Relaxed crystal structures

LiH (Fm-3m), relaxed in r2SCAN+rVV10:
{"group": "Fm-3m", "cell": {"a": 3.998}, "sites": [["Li", "4a", 0, 0, 0], ["H", "4b", 0.5, 0.5, 0.5]]}

Cs2LiAlH6 (Fm-3m), relaxed in r2SCAN+rVV10:
{"group": "Fm-3m", "cell": {"a": 8.393}, "sites": [["Cs", "8c", 0.25, 0.25, 0.25], ["Li", "4b", 0.5, 0.5, 0.5], ["Al", "4a", 0, 0, 0], ["H", "24e", 0.2144, 0, 0]]}

LiBH4 (F-43m), relaxed in r2SCAN+rVV10:
{"group": "F-43m", "cell": {"a": 5.802}, "sites": [["Li", "4a", 0, 0, 0], ["B", "4c", 0.25, 0.25, 0.25], ["H", "16e", 0.3706, 0.3706, 0.3706]]}

LiBH4 (I-4), relaxed in r2SCAN+rVV10:
{"group": "I-4", "cell": {"a": 4.203, "c": 5.572}, "sites": [["Li", "2a", 0, 0, 0], ["B", "2c", 0, 0.5, 0.25], ["H", "8g", 0.1309, 0.3, 0.3737]]}

LiBH4 (P63mc), relaxed in r2SCAN+rVV10:
{"group": "P6_3mc", "cell": {"a": 4.192, "c": 6.851}, "sites": [["Li", "2b", "1/3", "2/3", 0], ["B", "2b", "1/3", "2/3", 0.3419], ["H", "2b", "1/3", "2/3", 0.5185], ["H", "6c", 0.4893, 0.5107, 0.2773]]}

LiBH4 (Cc), relaxed in r2SCAN+rVV10:
{"group": "Cc", "cell": {"a": 4.064, "b": 7.295, "c": 6.58, "beta": 81.38}, "sites": [["Li", "4a", 0, 0.36, 0], ["B", "4a", 0.9372, 0.327, 0.3783], ["H", "4a", 0.1551, 0.4277, 0.2948], ["H", "4a", 0.7394, 0.2907, 0.2613], ["H", "4a", 0.7787, 0.3973, 0.5307], ["H", "4a", 0.0521, 0.1824, 0.4277]]}

CsRbLiAlH6 (F-43m), relaxed in r2SCAN+rVV10:
{"group": "F-43m", "cell": {"a": 8.224}, "sites": [["Rb", "4c", 0.25, 0.25, 0.25], ["Cs", "4d", 0.75, 0.75, 0.75], ["Li", "4b", 0.5, 0.5, 0.5], ["Al", "4a", 0, 0, 0], ["H", "24f", 0.2183, 0, 0]]}

Cs2LiYH6 (Fm-3m), relaxed in r2SCAN+rVV10:
{"group": "Fm-3m", "cell": {"a": 8.922}, "sites": [["Cs", "8c", 0.25, 0.25, 0.25], ["Li", "4b", 0.5, 0.5, 0.5], ["Y", "4a", 0, 0, 0], ["H", "24e", 0.2462, 0, 0]]}

Rb2LiAlH6 (P-3m1), relaxed in r2SCAN+rVV10:
{"group": "P-3m1", "cell": {"a": 5.819, "c": 4.841}, "sites": [["Rb", "2d", "1/3", "2/3", 0.7477], ["Li", "1b", 0, 0, 0.5], ["Al", "1a", 0, 0, 0], ["H", "6i", 0.1391, 0.8609, 0.2204]]}

Rb2LiAlH6 (R-3m), relaxed in r2SCAN+rVV10:
{"group": "R-3m", "cell": {"a": 5.752, "c": 27.607}, "sites": [["Rb", "6c", 0, 0, 0.1274], ["Rb", "6c", 0, 0, 0.2861], ["Li", "6c", 0, 0, 0.4087], ["Al", "3a", 0, 0, 0], ["Al", "3b", 0, 0, 0.5], ["H", "18h", 0.1393, 0.8607, 0.4611], ["H", "18h", 0.1855, 0.8145, 0.6299]]}
